Relaxed structures from a DFT study of these cases:
- the reaction Hf(CH3COO)* + F* + CH3COOH(g) → Hf(CH3COO)2* + HF(g) at a top Hf atom (originally bonded to already come out onto the surface, 6.3 Å from its site, and has 6 F) on fluorinated monoclinic HfO2(-111), with 18.3 F per nm²
- the reaction Hf(CH3COO)2* + 2 F* → Hf vacancy + HfF2(CH3COO)2(g) at a top Hf atom (originally bonded to already come out onto the surface, 6.3 Å from its site, and has 6 F) on fluorinated monoclinic HfO2(-111), with 18.3 F per nm²
- the reaction Hf* + 4 F* → Hf vacancy + HfF4(g) at a top Hf atom (originally bonded to already come out onto the surface, 6.3 Å from its site, and has 6 F) on fluorinated monoclinic HfO2(-111), with 18.3 F per nm²
- the reaction Hf* + 4 F* + 2 CH3COOH(g) → Hf vacancy + HfF2(CH3COO)2(g) + 2 HF(g) at a top Hf atom (originally bonded to already come out onto the surface, 6.3 Å from its site, and has 6 F) on fluorinated monoclinic HfO2(-111), with 18.3 F per nm²
- a top Hf atom (originally bonded to already come out onto the surface, 6.3 Å from its site, and has 6 F) carrying 1 CH3COO (the surface has 1 F fewer) on fluorinated monoclinic HfO2(-111), with 18.3 F per nm²
- a top Hf atom (originally bonded to already come out onto the surface, 6.3 Å from its site, and has 6 F) carrying 2 CH3COO (the surface has 2 F fewer) on fluorinated monoclinic HfO2(-111), with 18.3 F per nm²

They can include metastable forms and reference structures, such as a clean host or a free molecule. Learned potentials proposed many of the starting structures, and made any amorphous part.

A slab (C4F46H6Hf36O52), relaxed in r2SCAN+rVV10 with the first 48 atoms held:
144
Lattice="11.8704 0 0 -4.9449 11.0328 0 0 0 30" pbc="T T F"
F 9.338 1.95 6.002
F 3.736 5.632 6
F -1.868 9.308 6
F 6.496 1.331 6.55
F 0.893 5.012 6.549
F 7.156 8.689 6.55
F 2.478 2.904 6.79
F 8.741 6.584 6.793
F 3.136 10.257 6.793
F -0.059 2.375 6.91
F 6.208 6.051 6.912
F 0.603 9.726 6.913
F 7.902 3.656 7.112
F 2.297 7.333 7.113
F -3.308 11.009 7.113
F 10.588 0.273 7.436
F 4.982 3.952 7.436
F -0.624 7.63 7.437
O 4.238 0.622 7.831
Hf 9.644 2.478 7.787
O -1.368 4.301 7.831
Hf 4.039 6.155 7.787
O 4.898 7.978 7.832
Hf -1.566 9.832 7.787
Hf 6.326 0.195 8.047
Hf 0.721 3.875 8.045
Hf 6.986 7.552 8.046
Hf 3.796 2.488 8.232
Hf -1.809 6.166 8.234
Hf 4.457 9.844 8.233
F 8.348 0.873 8.5
F 2.743 4.551 8.499
F -2.862 8.229 8.502
Hf 0.484 0.349 8.714
Hf 6.749 4.027 8.713
Hf 1.143 7.705 8.713
F 1.806 2.053 8.871
O 5.873 2.157 8.941
F 8.072 5.729 8.873
O 0.267 5.835 8.941
F 2.467 9.407 8.875
O 6.533 9.512 8.942
O -0.677 2.062 9.205
O 5.588 5.74 9.205
O -0.017 9.419 9.206
O 8.494 3.226 9.455
O 2.889 6.904 9.455
O -2.716 10.583 9.456
O 3.79 2.906 10.187
O -1.785 6.59 10.172
O 4.484 10.305 10.159
O 6.593 0.192 10.481
O 1.012 3.867 10.527
O 7.272 7.56 10.482
O 0.216 0.264 10.8
O 6.481 3.947 10.815
O 0.879 7.617 10.824
Hf 5.471 2.001 11.116
Hf -0.1 5.657 11.131
Hf 6.157 9.316 11.068
O 4.86 7.777 11.194
O 4.204 0.418 11.273
Hf -0.27 2.308 11.256
O -1.384 4.083 11.271
Hf 5.974 5.996 11.295
Hf 0.38 9.671 11.308
Hf 8.544 3.503 11.518
Hf 2.931 7.148 11.498
Hf -2.67 10.861 11.493
O 9.669 1.685 11.636
O 4.028 5.36 11.552
O -1.568 9.056 11.578
Hf 8.345 0.116 11.701
Hf -2.83 7.458 11.725
Hf 2.781 3.776 11.814
O 8.028 5.544 11.997
O 2.441 9.221 12.013
O 1.747 1.834 12.07
O 7.233 1.909 12.273
O -3.96 9.281 12.296
O 1.644 5.596 12.353
O 5.068 10.135 12.611
O 4.471 2.836 12.7
O -1.183 6.518 12.651
F -0.182 2.692 13.324
O 5.992 6.349 13.326
O 0.49 10.017 13.364
O 8.718 3.67 13.606
O 3.306 7.391 13.566
O -2.305 10.981 13.652
O 8.062 0.047 13.898
O 2.384 3.655 13.945
O -3.247 7.369 13.871
O 0.162 0.134 14.059
Hf 7.66 5.4 14.097
F 0.75 7.514 14.063
Hf 2.194 9.107 14.126
Hf 1.444 1.708 14.228
Hf 7.693 2.132 14.441
Hf -3.532 9.393 14.412
O 6.43 3.796 14.499
F -0.027 5.172 14.52
F 6.25 8.754 14.489
Hf 5.2 10.75 14.503
Hf 1.973 5.671 14.637
F 5.672 1.344 14.659
Hf -1.267 6.895 14.694
Hf 4.485 3.394 14.787
F 9.773 1.646 14.857
O -1.572 8.914 14.948
O 4.023 5.319 14.987
Hf 4.883 7.102 15.032
Hf -0.626 10.705 15.018
F 3.308 1.66 15.229
F 4.005 9.207 15.269
F 9.279 5.523 15.449
F 6.686 6.23 15.709
F 1.2 9.812 15.734
F 2.483 7.377 15.764
O 0.571 2.327 15.945
F -3.2 10.897 15.995
F 7.722 2.034 16.341
F 1.795 4.854 16.347
F -0.373 6.907 16.395
F 7.914 8.704 16.352
F 5.924 10.526 16.415
F 4.766 3.139 16.647
F 4.925 7.515 16.897
F -0.694 10.916 16.894
H 10.299 3.443 17.129
C 0.163 2.281 17.16
H -0.105 4.363 17.43
C -0.619 3.433 17.669
Hf -4.285 10.223 17.787
O 0.381 1.287 17.895
H -0.807 3.333 18.733
O 6.968 8.429 18.779
F -2.737 10.324 18.83
O 5.973 10.312 19.192
H 4.214 8 19.386
C 6.008 9.04 19.355
C 4.968 8.318 20.113
H 5.385 7.423 20.569
H 4.498 8.969 20.845

A slab (C4F46H6Hf36O52), relaxed in r2SCAN+rVV10 with the first 48 atoms held:
144
Lattice="11.8704 0 0 -4.9449 11.0328 0 0 0 30" pbc="T T F"
F 9.338 1.95 6.002
F 3.736 5.632 6
F -1.868 9.308 6
F 6.496 1.331 6.55
F 0.893 5.012 6.549
F 7.156 8.689 6.55
F 2.478 2.904 6.79
F 8.741 6.584 6.793
F 3.136 10.257 6.793
F -0.059 2.375 6.91
F 6.208 6.051 6.912
F 0.603 9.726 6.913
F 7.902 3.656 7.112
F 2.297 7.333 7.113
F -3.308 11.009 7.113
F 10.588 0.273 7.436
F 4.982 3.952 7.436
F -0.624 7.63 7.437
O 4.238 0.622 7.831
Hf 9.644 2.478 7.787
O -1.368 4.301 7.831
Hf 4.039 6.155 7.787
O 4.898 7.978 7.832
Hf -1.566 9.832 7.787
Hf 6.326 0.195 8.047
Hf 0.721 3.875 8.045
Hf 6.986 7.552 8.046
Hf 3.796 2.488 8.232
Hf -1.809 6.166 8.234
Hf 4.457 9.844 8.233
F 8.348 0.873 8.5
F 2.743 4.551 8.499
F -2.862 8.229 8.502
Hf 0.484 0.349 8.714
Hf 6.749 4.027 8.713
Hf 1.143 7.705 8.713
F 1.806 2.053 8.871
O 5.873 2.157 8.941
F 8.072 5.729 8.873
O 0.267 5.835 8.941
F 2.467 9.407 8.875
O 6.533 9.512 8.942
O -0.677 2.062 9.205
O 5.588 5.74 9.205
O -0.017 9.419 9.206
O 8.494 3.226 9.455
O 2.889 6.904 9.455
O -2.716 10.583 9.456
O 3.793 2.906 10.184
O -1.787 6.584 10.18
O 4.487 10.308 10.157
O 6.597 0.194 10.477
O 1.016 3.879 10.539
O 7.263 7.559 10.481
O 0.212 0.259 10.799
O 6.479 3.95 10.816
O 0.883 7.612 10.826
Hf 5.474 1.994 11.108
Hf -0.107 5.666 11.143
Hf 6.157 9.321 11.083
Hf -0.274 2.31 11.248
O 4.851 7.78 11.206
O 4.204 0.413 11.27
O -1.384 4.089 11.27
Hf 5.972 6.004 11.299
Hf 0.379 9.674 11.295
Hf 8.54 3.516 11.516
Hf 2.93 7.15 11.504
Hf -2.674 10.829 11.489
O 9.67 1.696 11.623
O 4.019 5.364 11.553
O -1.564 9.044 11.556
Hf 8.362 0.122 11.695
Hf -2.838 7.462 11.74
Hf 2.785 3.776 11.804
O 1.759 1.815 12.04
O 8.015 5.559 11.997
O 2.441 9.225 11.997
O 7.238 1.91 12.269
O -3.962 9.261 12.299
O 1.639 5.604 12.396
O 5.056 10.132 12.619
O 4.478 2.831 12.69
O -1.168 6.533 12.676
F -0.149 2.704 13.304
O 5.971 6.363 13.34
O 0.481 9.996 13.353
O 8.703 3.702 13.591
O 3.265 7.401 13.604
O -2.29 10.962 13.631
O 8.055 0.041 13.893
O 2.382 3.625 13.911
O -3.251 7.371 13.879
O 0.159 0.103 13.991
Hf 1.474 1.653 14.144
Hf 7.646 5.414 14.103
Hf 2.2 9.148 14.091
F 0.777 7.498 14.208
Hf 7.7 2.137 14.423
O 6.437 3.785 14.519
Hf -3.558 9.393 14.493
Hf 5.201 10.769 14.54
F 5.673 1.332 14.647
F -0.036 5.177 14.584
Hf 1.972 5.612 14.637
F 6.209 8.77 14.557
F 9.775 1.689 14.689
Hf -1.285 6.905 14.721
Hf 4.498 3.369 14.773
O 4.015 5.281 14.958
O -1.568 8.92 14.953
Hf -0.623 10.699 15.016
Hf 4.844 7.093 15.074
F 3.313 1.665 15.211
F 3.975 9.217 15.321
F 9.251 5.531 15.462
F 6.64 6.176 15.727
F 1.202 9.788 15.723
F 0.441 2.111 15.826
F 1.745 0.021 15.927
F 2.592 7.15 15.889
F 7.755 1.916 16.308
O 1.759 4.503 16.353
O 7.96 8.627 16.37
F 5.949 10.975 16.41
F -0.477 6.893 16.478
F 4.731 3.15 16.651
F 4.989 7.518 16.932
F -0.703 10.881 16.891
C 1.483 4.264 17.593
C 7.812 8.818 17.635
Hf 0.668 1.002 17.651
O 1.158 3.131 17.993
O -4.278 9.939 18.135
H -3.094 7.03 18.237
H 0.852 6.164 18.253
H 7.017 6.993 18.288
C 1.58 5.404 18.546
H 2.566 5.864 18.453
C 7.892 7.612 18.501
F 2.265 0.891 18.634
F 11.107 1.286 18.831
H 7.907 7.891 19.549
H 1.402 5.073 19.564

A slab (C4F46H6Hf36O52), relaxed in r2SCAN+rVV10 with the first 48 atoms held:
144
Lattice="11.8704 0 0 -4.9449 11.0328 0 0 0 30" pbc="T T F"
F 9.338 1.95 6.002
F 3.736 5.632 6
F -1.868 9.308 6
F 6.496 1.331 6.55
F 0.893 5.012 6.549
F 7.156 8.689 6.55
F 2.478 2.904 6.79
F 8.741 6.584 6.793
F 3.136 10.257 6.793
F -0.059 2.375 6.91
F 6.208 6.051 6.912
F 0.603 9.726 6.913
F 7.902 3.656 7.112
F 2.297 7.333 7.113
F -3.308 11.009 7.113
F 10.588 0.273 7.436
F 4.982 3.952 7.436
F -0.624 7.63 7.437
O 4.238 0.622 7.831
Hf 9.644 2.478 7.787
O -1.368 4.301 7.831
Hf 4.039 6.155 7.787
O 4.898 7.978 7.832
Hf -1.566 9.832 7.787
Hf 6.326 0.195 8.047
Hf 0.721 3.875 8.045
Hf 6.986 7.552 8.046
Hf 3.796 2.488 8.232
Hf -1.809 6.166 8.234
Hf 4.457 9.844 8.233
F 8.348 0.873 8.5
F 2.743 4.551 8.499
F -2.862 8.229 8.502
Hf 0.484 0.349 8.714
Hf 6.749 4.027 8.713
Hf 1.143 7.705 8.713
F 1.806 2.053 8.871
O 5.873 2.157 8.941
F 8.072 5.729 8.873
O 0.267 5.835 8.941
F 2.467 9.407 8.875
O 6.533 9.512 8.942
O -0.677 2.062 9.205
O 5.588 5.74 9.205
O -0.017 9.419 9.206
O 8.494 3.226 9.455
O 2.889 6.904 9.455
O -2.716 10.583 9.456
O 3.795 2.902 10.185
O -1.783 6.593 10.175
O 4.483 10.306 10.16
O 6.599 0.191 10.481
O 1.017 3.879 10.538
O 7.262 7.559 10.477
O 0.212 0.262 10.797
O 6.479 3.947 10.816
O 0.884 7.616 10.824
Hf 5.476 1.992 11.112
Hf -0.113 5.665 11.138
Hf 6.16 9.323 11.08
Hf -0.277 2.309 11.245
O 4.855 7.781 11.209
O 4.203 0.414 11.271
O -1.389 4.088 11.251
Hf 5.975 6.002 11.298
Hf 0.383 9.673 11.302
Hf 8.539 3.514 11.516
Hf 2.934 7.158 11.499
Hf -2.674 10.833 11.494
O 9.667 1.693 11.623
O 4.021 5.366 11.554
O -1.557 9.049 11.575
Hf 8.358 0.116 11.705
Hf -2.839 7.465 11.737
Hf 2.789 3.776 11.797
O 1.757 1.816 12.047
O 8.018 5.558 11.99
O 2.444 9.217 12.015
O 7.236 1.905 12.279
O -3.962 9.268 12.288
O 1.643 5.61 12.384
O 5.057 10.133 12.624
O 4.487 2.836 12.695
O -1.18 6.511 12.668
F -0.147 2.739 13.286
O 5.982 6.357 13.335
O 0.507 10.041 13.355
O 8.698 3.704 13.589
O 3.273 7.388 13.608
O -2.294 10.993 13.654
O 8.058 0.033 13.908
O 2.39 3.641 13.895
O -3.246 7.377 13.859
O 0.146 0.125 13.994
Hf 1.461 1.675 14.148
Hf 7.66 5.425 14.102
F 0.747 7.528 14.088
Hf 2.195 9.133 14.124
Hf 7.695 2.144 14.428
O 6.44 3.802 14.549
Hf -3.553 9.391 14.502
Hf 5.195 10.771 14.535
F -0.01 5.202 14.594
Hf 1.984 5.657 14.577
F 6.203 8.791 14.571
F 5.67 1.361 14.675
F 9.773 1.694 14.663
Hf -1.278 6.925 14.715
Hf 4.492 3.394 14.777
O -1.54 8.939 14.908
O 4.008 5.311 14.963
Hf -0.621 10.721 14.993
Hf 4.878 7.102 15.074
F 3.302 1.689 15.224
F 3.987 9.207 15.343
F 9.274 5.537 15.449
F 6.676 6.24 15.719
F 1.191 9.81 15.736
F 0.344 2.239 15.766
F 2.428 7.234 15.834
F 1.633 0.119 15.981
F -3.827 8.632 16.239
F 7.778 1.891 16.31
O 1.81 4.484 16.309
F 10.87 0.028 16.445
F -0.428 6.941 16.45
F 4.696 3.184 16.663
F -0.778 10.849 16.88
F 4.827 7.342 16.953
C 1.692 4.211 17.546
Hf 0.481 1.178 17.584
O 1.449 3.037 17.942
H 1.178 6.117 18.279
H 2.879 5.716 18.414
C 1.87 5.31 18.531
O -4.445 10.263 18.487
F 10.898 1.799 18.591
H -1.766 9.069 18.629
O 2.113 0.638 18.816
C -3.267 10.466 18.925
H 1.716 4.96 19.547
C -2.419 9.379 19.451
H -3.027 8.534 19.759
H -1.783 9.747 20.254
